Relaxed crystal structures

C2H6OSe (P-1), relaxed in r2SCAN+D4:
{"group": "P-1", "cell": {"a": 4.97, "b": 5.964, "c": 6.849, "alpha": 107.53, "beta": 90.01, "gamma": 94.91}, "sites": [["C", "2i", 0.1895, 0.2563, 0.0075], ["C", "2i", 0.2024, 0.3502, 0.6199], ["H", "2i", -0.0295, 0.2563, 0.0037], ["H", "2i", -0.014, 0.3631, 0.635], ["H", "2i", 0.2545, 0.1504, 0.1007], ["H", "2i", 0.2585, 0.296, 0.4604], ["H", "2i", 0.3197, 0.5112, 0.7085], ["H", "2i", 0.287, 0.4356, 0.0567], ["O", "2i", 0.3723, 0.8711, 0.2563], ["Se", "2i", 0.2886, 0.098, 0.7282]]}

H2SeO3 (P-1), relaxed in r2SCAN+D4:
{"group": "P-1", "cell": {"a": 5.798, "b": 4.89, "c": 5.831, "alpha": 57.41, "beta": 99.13, "gamma": 104.55}, "sites": [["Se", "2i", -0.2928, -0.2991, 0.2368], ["O", "2i", 0.2028, 0.19, 0.0788], ["O", "2i", -0.2212, 0.305, 0.394], ["O", "2i", -0.4116, 0.3847, -0.211], ["H", "2i", -0.2465, 0.1852, 0.5906], ["H", "2i", -0.2848, 0.6317, -0.1225]]}

C3H4O2Se (P21), relaxed in r2SCAN+D4:
{"group": "P2_1", "cell": {"a": 5.308, "b": 11.198, "c": 4.199, "beta": 116.26}, "sites": [["Se", "2a", -0.0797, 0, -0.0044], ["O", "2a", -0.2806, 0.1619, -0.1872], ["O", "2a", -0.1989, 0.3532, -0.1796], ["C", "2a", -0.107, 0.2478, -0.1194], ["C", "2a", 0.1998, 0.2167, 0.0404], ["C", "2a", 0.2407, 0.0852, -0.0073], ["H", "2a", 0.3074, 0.2727, -0.0743], ["H", "2a", 0.289, 0.2409, 0.322], ["H", "2a", 0.4287, 0.0494, 0.2091], ["H", "2a", 0.2426, 0.0669, -0.2606]]}

C5H10O3Se2 (P1), relaxed in r2SCAN+D4:
{"group": "P1", "cell": {"a": 10.072, "b": 5.697, "c": 5.309, "alpha": 60.35, "beta": 54.31, "gamma": 62.31}, "sites": [["Se", "1a", 0, 0, 0], ["Se", "1a", -0.324, 0.1383, -0.097], ["O", "1a", 0.2077, -0.194, 0.0807], ["O", "1a", 0.3952, -0.0969, 0.0859], ["O", "1a", -0.1917, 0.2859, -0.147], ["C", "1a", 0.2622, -0.0237, 0.0745], ["C", "1a", 0.148, 0.2686, 0.0574], ["C", "1a", 0.0521, 0.3439, -0.1203], ["C", "1a", -0.5166, 0.2072, 0.302], ["C", "1a", -0.4072, 0.455, -0.3906], ["H", "1a", 0.2203, 0.4182, -0.0529], ["H", "1a", 0.0603, 0.2666, 0.3114], ["H", "1a", -0.0679, 0.4965, -0.0448], ["H", "1a", 0.1243, 0.4199, -0.3843], ["H", "1a", -0.6114, 0.123, 0.3581], ["H", "1a", -0.5348, 0.4569, -0.3076], ["H", "1a", -0.5568, 0.4315, 0.2577], ["H", "1a", -0.4068, 0.6329, -0.3661], ["H", "1a", -0.4729, 0.0942, 0.4861], ["H", "1a", -0.3234, 0.4366, -0.635]]}

C3H4O2Se (P1), relaxed in r2SCAN+D4:
{"group": "P1", "cell": {"a": 6.083, "b": 5.309, "c": 4.11, "alpha": 69.71, "beta": 118.64, "gamma": 111.31}, "sites": [["Se", "1a", 0, 0, 0], ["O", "1a", 0.3042, -0.0539, 0.0283], ["O", "1a", 0.6401, 0.176, -0.124], ["C", "1a", 0.4499, 0.1757, -0.0926], ["C", "1a", 0.3703, 0.4359, -0.1726], ["C", "1a", 0.0825, 0.3733, -0.2953], ["H", "1a", 0.4369, 0.5956, -0.3792], ["H", "1a", 0.4736, 0.5076, 0.0947], ["H", "1a", -0.0247, 0.3673, 0.4054], ["H", "1a", 0.0237, 0.5097, -0.2237]]}

C2H4O2Se (P21), relaxed in r2SCAN+D3:
{"group": "P2_1", "cell": {"a": 4.108, "b": 9.916, "c": 5.548, "beta": 79.12}, "sites": [["Se", "2a", -0.1756, 0, 0.1392], ["O", "2a", -0.3691, 0.1803, 0.2401], ["O", "2a", -0.0219, 0.286, -0.0636], ["C", "2a", -0.2511, 0.2842, 0.1167], ["C", "2a", -0.0916, -0.0212, 0.4693], ["H", "2a", -0.3734, 0.3783, 0.1874], ["H", "2a", -0.0988, -0.1289, 0.5064], ["H", "2a", 0.148, 0.0217, 0.4814], ["H", "2a", -0.2885, 0.0313, 0.5922]]}

C5H8O4Se3 (P1), relaxed in r2SCAN+D4:
{"group": "P1", "cell": {"a": 5.28, "b": 10.804, "c": 7.35, "alpha": 57.62, "beta": 47.46, "gamma": 75.09}, "sites": [["Se", "1a", -0.211, -0.044, 0.066], ["Se", "1a", -0.5516, -0.0606, 0.4992], ["Se", "1a", 0.0529, 0.3835, 0.0766], ["O", "1a", -0.2062, 0.1616, -0.171], ["O", "1a", 0.0237, 0.2509, -0.0867], ["O", "1a", 0.0631, 0.4941, 0.2081], ["O", "1a", -0.1397, 0.6804, 0.2886], ["C", "1a", -0.09, 0.2677, -0.1971], ["C", "1a", -0.1991, -0.035, 0.4989], ["C", "1a", -0.1192, 0.6034, 0.2044], ["C", "1a", -0.2972, 0.6178, 0.0995], ["C", "1a", -0.0981, 0.5565, -0.1002], ["H", "1a", -0.1095, 0.3767, -0.3316], ["H", "1a", -0.3355, -0.0174, 0.6767], ["H", "1a", -0.083, -0.135, 0.5274], ["H", "1a", -0.0065, 0.0615, 0.2962], ["H", "1a", -0.3281, 0.7329, 0.0022], ["H", "1a", -0.5599, 0.5528, 0.2896], ["H", "1a", -0.2617, 0.5191, -0.1077], ["H", "1a", 0.1321, 0.6344, -0.315]]}

C5H8O4Se2 (P1), relaxed in r2SCAN+D4:
{"group": "P1", "cell": {"a": 4.675, "b": 10.79, "c": 6.901, "alpha": 60.17, "beta": 48.9, "gamma": 70.52}, "sites": [["Se", "1a", -0.211, -0.044, 0.066], ["Se", "1a", -0.1628, 0.3535, 0.2584], ["O", "1a", -0.1738, 0.1594, -0.1662], ["O", "1a", -0.172, 0.2155, 0.1047], ["O", "1a", -0.1525, 0.4844, 0.3776], ["O", "1a", -0.2727, 0.705, 0.3505], ["C", "1a", -0.1536, 0.2485, -0.1019], ["C", "1a", -0.7256, -0.0275, 0.3798], ["C", "1a", -0.2603, 0.6144, 0.285], ["C", "1a", -0.383, 0.64, 0.1139], ["C", "1a", -0.2117, 0.5292, -0.0115], ["H", "1a", -0.1198, 0.3585, -0.2525], ["H", "1a", -0.7796, -0.1294, 0.552], ["H", "1a", -0.736, 0.0573, 0.4259], ["H", "1a", 0.0787, -0.0077, 0.3327], ["H", "1a", -0.3197, 0.7495, -0.0414], ["H", "1a", -0.6929, 0.6322, 0.2607], ["H", "1a", -0.3968, 0.5066, -0.0334], ["H", "1a", 0.068, 0.5597, -0.2113]]}

C4H10O3Se3 (P1), relaxed in r2SCAN+D3:
{"group": "P1", "cell": {"a": 10.079, "b": 5.758, "c": 5.281, "alpha": 99.7, "beta": 115.17, "gamma": 110.77}, "sites": [["Se", "1a", 0, 0, 0], ["Se", "1a", 0.0736, 0.4405, 0.0503], ["Se", "1a", -0.2464, 0.0426, 0.2227], ["O", "1a", 0.2252, 0.0435, 0.0745], ["O", "1a", 0.3539, 0.2781, 0.5748], ["O", "1a", -0.265, -0.1009, -0.109], ["C", "1a", 0.3522, 0.1799, 0.3499], ["C", "1a", 0.1466, 0.6105, 0.4734], ["C", "1a", -0.3014, 0.3268, 0.1541], ["C", "1a", -0.4562, -0.2013, 0.1697], ["H", "1a", 0.4683, 0.1992, 0.3634], ["H", "1a", 0.2304, 0.8222, 0.5462], ["H", "1a", 0.2098, 0.5139, 0.5998], ["H", "1a", 0.0417, 0.593, 0.4959], ["H", "1a", -0.2847, 0.4409, 0.3623], ["H", "1a", -0.4336, -0.1818, 0.3952], ["H", "1a", -0.4289, 0.2392, -0.0356], ["H", "1a", -0.5524, -0.1517, 0.0436], ["H", "1a", -0.2133, 0.4521, 0.1047], ["H", "1a", -0.487, -0.4002, 0.0396]]}

C4H10O3Se3 (P1), relaxed in r2SCAN+D4:
{"group": "P1", "cell": {"a": 10.226, "b": 5.783, "c": 5.303, "alpha": 99.51, "beta": 115.99, "gamma": 110.16}, "sites": [["Se", "1a", 0, 0, 0], ["Se", "1a", 0.074, 0.4375, 0.0497], ["Se", "1a", -0.2409, 0.0465, 0.2227], ["O", "1a", 0.2198, 0.0341, 0.0686], ["O", "1a", 0.3563, 0.272, 0.5702], ["O", "1a", -0.259, -0.0913, -0.1088], ["C", "1a", 0.3488, 0.1687, 0.3414], ["C", "1a", 0.1495, 0.6071, 0.4738], ["C", "1a", -0.2967, 0.3299, 0.1578], ["C", "1a", -0.4483, -0.1969, 0.1623], ["H", "1a", 0.4607, 0.1811, 0.3485], ["H", "1a", 0.229, 0.8174, 0.5433], ["H", "1a", 0.216, 0.5146, 0.6019], ["H", "1a", 0.0467, 0.5869, 0.4986], ["H", "1a", -0.2851, 0.4348, 0.3634], ["H", "1a", -0.4271, -0.1799, 0.3863], ["H", "1a", -0.4212, 0.245, -0.0385], ["H", "1a", -0.5436, -0.1467, 0.0339], ["H", "1a", -0.2071, 0.461, 0.1203], ["H", "1a", -0.4775, -0.3933, 0.0322]]}

C4H10O3Se3 (P1), relaxed in r2SCAN+D3:
{"group": "P1", "cell": {"a": 11.853, "b": 5.511, "c": 5.803, "alpha": 91.68, "beta": 133.34, "gamma": 108.24}, "sites": [["Se", "1a", 0, 0, 0], ["Se", "1a", 0.122, 0.4687, 0.2351], ["Se", "1a", -0.1754, -0.0277, 0.2473], ["O", "1a", 0.1836, 0.0378, 0.024], ["O", "1a", 0.3836, 0.1141, 0.5831], ["O", "1a", -0.2341, -0.0699, -0.1224], ["C", "1a", 0.3415, 0.1032, 0.3203], ["C", "1a", 0.4735, 0.1741, 0.3164], ["C", "1a", -0.172, 0.3214, 0.3323], ["C", "1a", -0.4025, -0.2385, 0.0618], ["H", "1a", 0.2314, 0.4798, 0.5873], ["H", "1a", 0.5571, 0.3949, 0.4474], ["H", "1a", 0.4131, 0.1205, 0.061], ["H", "1a", 0.5562, 0.0761, 0.4632], ["H", "1a", -0.1987, 0.3219, 0.4783], ["H", "1a", -0.3856, -0.2122, 0.272], ["H", "1a", -0.2771, 0.3231, 0.0823], ["H", "1a", -0.4854, -0.1541, -0.1193], ["H", "1a", -0.0453, 0.4858, 0.4683], ["H", "1a", -0.4492, -0.4509, -0.0595]]}

C5H8O4Se3 (P1), relaxed in r2SCAN+D3:
{"group": "P1", "cell": {"a": 5.215, "b": 10.895, "c": 5.433, "alpha": 62.6, "beta": 86.7, "gamma": 68.64}, "sites": [["Se", "1a", 0, 0, 0], ["Se", "1a", -0.0939, -0.0038, 0.4187], ["Se", "1a", 0.2864, 0.3961, 0.088], ["O", "1a", -0.1974, 0.2103, -0.2521], ["O", "1a", 0.0872, 0.2741, -0.0803], ["O", "1a", 0.421, 0.505, 0.2077], ["O", "1a", 0.2839, 0.7074, 0.2598], ["C", "1a", -0.1119, 0.3056, -0.2367], ["C", "1a", -0.4533, -0.0235, 0.4544], ["C", "1a", 0.2258, 0.6284, 0.1879], ["C", "1a", -0.0613, 0.6569, 0.0797], ["C", "1a", -0.0399, 0.5829, -0.102], ["H", "1a", -0.2468, 0.4205, -0.3844], ["H", "1a", -0.525, -0.0051, 0.6316], ["H", "1a", -0.5939, 0.0629, 0.2649], ["H", "1a", -0.4306, -0.1342, 0.4929], ["H", "1a", -0.1824, 0.7767, -0.0275], ["H", "1a", -0.1628, 0.6092, 0.2622], ["H", "1a", -0.218, 0.5544, -0.107], ["H", "1a", -0.0006, 0.6488, -0.3121]]}

C4H10O3Se3 (P1), relaxed in r2SCAN+D4:
{"group": "P1", "cell": {"a": 9.473, "b": 5.693, "c": 5.222, "alpha": 100.99, "beta": 109.4, "gamma": 108.9}, "sites": [["Se", "1a", 0, 0, 0], ["Se", "1a", 0.0184, 0.604, -0.0573], ["Se", "1a", -0.3159, -0.1375, 0.1576], ["O", "1a", 0.236, 0.2358, 0.1675], ["O", "1a", 0.2878, 0.1485, 0.587], ["O", "1a", -0.3144, -0.1732, -0.1711], ["C", "1a", 0.3279, 0.2649, 0.4329], ["C", "1a", 0.0513, 0.5381, -0.4089], ["C", "1a", -0.3512, 0.5118, 0.1798], ["C", "1a", -0.5392, -0.1808, 0.0876], ["H", "1a", 0.4534, 0.4188, 0.5066], ["H", "1a", 0.1398, 0.719, -0.4039], ["H", "1a", 0.0981, 0.3868, -0.406], ["H", "1a", -0.0652, 0.4638, -0.5953], ["H", "1a", -0.3196, 0.5237, 0.4037], ["H", "1a", -0.5438, -0.1496, 0.2967], ["H", "1a", -0.4793, 0.3814, 0.0377], ["H", "1a", -0.5623, -0.0343, -0.0052], ["H", "1a", -0.2694, 0.4585, 0.1004], ["H", "1a", -0.6241, -0.3796, -0.0564]]}

C5H8O4Se2 (P1), relaxed in r2SCAN+D4:
{"group": "P1", "cell": {"a": 5.231, "b": 10.666, "c": 4.025, "alpha": 80.57, "beta": 97.81, "gamma": 73.97}, "sites": [["Se", "1a", 0, 0, 0], ["Se", "1a", 0.219, 0.4204, 0.2399], ["O", "1a", -0.215, 0.1849, -0.2376], ["O", "1a", 0.0444, 0.2685, 0.0952], ["O", "1a", 0.3641, 0.5669, 0.3511], ["O", "1a", 0.2766, 0.7847, 0.256], ["C", "1a", -0.1467, 0.2815, -0.1405], ["C", "1a", 0.3308, 0.0186, -0.1372], ["C", "1a", 0.2043, 0.686, 0.2154], ["C", "1a", -0.0703, 0.6958, 0.0193], ["C", "1a", -0.0889, 0.5633, -0.0572], ["H", "1a", -0.2736, 0.38, -0.2874], ["H", "1a", 0.4277, -0.0726, -0.2159], ["H", "1a", 0.4586, 0.0367, 0.0743], ["H", "1a", 0.2727, 0.1018, -0.3565], ["H", "1a", -0.1162, 0.7733, -0.2132], ["H", "1a", -0.2188, 0.7343, 0.1741], ["H", "1a", -0.2737, 0.5445, -0.0001], ["H", "1a", -0.0757, 0.5562, -0.321]]}
